Relaxed structures: Mn6CN2

Films of Mn6CN2 with (11-20) faces were cut to different thicknesses. Each has the bulk's composition, and bare surfaces. Indices refer to the conventional cell of the ordered crystal (P-31m). The in-plane lattice was held at the bulk's, and all atoms relaxed.

The (11-20) surface of Mn6CN2 (P-31m), 4.7 Å film, spin-polarized, relaxed in PBEsol:
18
Lattice="4.3413 0 0 0 8.1783 0 0 0 16.9713" pbc="T T F"
Mn 1.252 0 6.506
Mn 0.915 2.674 6.807
Mn 0.915 5.504 6.807
N 2.3 1.413 7.171
N 2.3 6.765 7.171
C 4.079 4.089 7.304
Mn 3.4 0 7.955
Mn 3.146 2.697 8.172
Mn 3.146 5.482 8.172
Mn 1.195 1.392 8.799
Mn 1.195 6.786 8.799
Mn 0.941 4.089 9.016
C 0.262 0 9.667
N 2.041 2.676 9.8
N 2.041 5.502 9.8
Mn 3.426 1.415 10.164
Mn 3.426 6.764 10.164
Mn 3.09 4.089 10.466

The (11-20) surface of Mn6CN2 (P-31m), 4.7 Å film, spin-polarized, relaxed in r2SCAN (doubtful):
18
Lattice="4.3901 0 0 0 8.4566 0 0 0 16.9713" pbc="T T F"
Mn 1.224 0 6.477
Mn 1.068 2.827 6.568
Mn 1.068 5.63 6.568
N 2.285 1.458 7.141
C 4.245 4.228 7.138
N 2.285 6.999 7.141
Mn 3.353 0 8.021
Mn 3.288 2.844 8.122
Mn 3.288 5.613 8.122
Mn 1.102 1.384 8.85
Mn 1.102 7.072 8.85
Mn 1.038 4.228 8.951
C 0.145 0 9.833
N 2.105 2.77 9.83
N 2.105 5.686 9.83
Mn 3.322 1.401 10.403
Mn 3.322 7.055 10.403
Mn 3.166 4.228 10.495

The (11-20) surface of Mn6CN2 (P-31m), 7.1 Å film, spin-polarized, relaxed in PBEsol:
27
Lattice="4.3413 0 0 0 8.1783 0 0 0 19.333" pbc="T T F"
Mn 1.098 0 6.735
Mn 1.058 2.746 6.689
Mn 1.058 5.432 6.689
N 2.238 1.394 7.234
N 2.238 6.784 7.234
C 4.183 4.089 7.261
Mn 3.292 0 8.026
Mn 3.281 2.659 8.133
Mn 3.281 5.519 8.133
Mn 1.093 1.379 8.872
Mn 1.04 4.089 8.937
Mn 1.093 6.799 8.872
C 0 0 9.667
N 2.171 2.738 9.667
N 2.171 5.441 9.667
Mn 3.302 4.089 10.396
Mn 3.249 1.379 10.461
Mn 3.249 6.799 10.461
Mn 1.061 2.659 11.2
Mn 1.061 5.519 11.2
Mn 1.05 0 11.307
N 2.103 1.394 12.099
C 0.159 4.089 12.072
N 2.103 6.784 12.099
Mn 3.244 0 12.598
Mn 3.283 2.746 12.644
Mn 3.283 5.432 12.644

The (11-20) surface of Mn6CN2 (P-31m), 7.1 Å film, spin-polarized, relaxed in r2SCAN (doubtful):
27
Lattice="4.3901 0 0 0 8.4566 0 0 0 19.333" pbc="T T F"
Mn 1.194 0 6.463
Mn 1.071 2.83 6.505
Mn 1.071 5.627 6.505
N 2.267 1.458 7.131
C 4.246 4.228 7.084
N 2.267 6.998 7.131
Mn 3.307 0 7.995
Mn 3.314 2.819 8.062
Mn 3.314 5.637 8.062
Mn 1.083 1.407 8.819
Mn 1.083 7.05 8.819
Mn 1.049 4.228 8.88
C 0 0 9.667
N 2.195 2.816 9.667
N 2.195 5.641 9.667
Mn 3.307 1.407 10.514
Mn 3.341 4.228 10.453
Mn 3.307 7.05 10.514
Mn 1.083 0 11.338
Mn 1.076 2.819 11.271
Mn 1.076 5.637 11.271
N 2.123 1.458 12.202
C 0.144 4.228 12.249
N 2.123 6.998 12.202
Mn 3.319 2.83 12.828
Mn 3.319 5.627 12.828
Mn 3.196 0 12.87

The (11-20) surface of Mn6CN2 (P-31m), 9.4 Å film, spin-polarized, relaxed in PBEsol:
36
Lattice="4.3413 0 0 0 8.1783 0 0 0 21.6947" pbc="T T F"
Mn 1.135 0 6.687
Mn 1.038 2.744 6.705
Mn 1.038 5.434 6.705
N 2.25 1.403 7.218
N 2.25 6.775 7.218
C 4.157 4.089 7.257
Mn 3.312 0 7.972
Mn 3.257 2.675 8.15
Mn 3.257 5.504 8.15
Mn 1.114 1.385 8.858
Mn 1.114 6.794 8.858
Mn 1.017 4.089 8.956
C 0.017 0 9.612
N 2.161 2.734 9.686
N 2.161 5.444 9.686
Mn 3.291 1.387 10.454
Mn 3.256 4.089 10.47
Mn 3.291 6.791 10.454
Mn 1.086 0 11.224
Mn 1.05 2.702 11.241
Mn 1.05 5.476 11.241
N 2.18 1.355 12.008
N 2.18 6.823 12.008
C 4.325 4.089 12.083
Mn 3.324 0 12.738
Mn 3.227 2.705 12.836
Mn 3.227 5.474 12.836
Mn 1.084 1.414 13.544
Mn 1.084 6.764 13.544
Mn 1.029 4.089 13.722
C 0.184 0 14.438
N 2.091 2.686 14.477
N 2.091 5.493 14.477
Mn 3.303 1.345 14.99
Mn 3.207 4.089 15.008
Mn 3.303 6.834 14.99

The (11-20) surface of Mn6CN2 (P-31m), 9.4 Å film, spin-polarized, relaxed in r2SCAN (doubtful):
36
Lattice="4.3901 0 0 0 8.4566 0 0 0 21.6947" pbc="T T F"
Mn 1.189 0 6.436
Mn 1.062 2.828 6.475
Mn 1.062 5.629 6.475
C 4.233 4.228 7.038
N 2.267 1.455 7.097
N 2.267 7.002 7.097
Mn 3.302 0 7.977
Mn 3.299 2.822 8.02
Mn 3.299 5.635 8.02
Mn 1.101 1.411 8.781
Mn 1.034 4.228 8.844
Mn 1.101 7.046 8.781
C 0.012 0 9.638
N 2.188 2.818 9.653
N 2.188 5.638 9.653
Mn 3.334 1.435 10.449
Mn 3.3 4.228 10.402
Mn 3.334 7.021 10.449
Mn 1.056 2.793 11.246
Mn 1.056 5.664 11.246
Mn 1.09 0 11.292
N 2.202 1.41 12.042
N 2.202 7.046 12.042
C 4.378 4.228 12.057
Mn 3.356 0 12.851
Mn 3.289 2.817 12.914
Mn 3.289 5.639 12.914
Mn 1.091 1.407 13.675
Mn 1.088 4.228 13.718
Mn 1.091 7.05 13.675
N 2.123 2.773 14.597
N 2.123 5.683 14.597
C 0.157 0 14.656
Mn 3.328 1.401 15.22
Mn 3.328 7.056 15.22
Mn 3.201 4.228 15.259
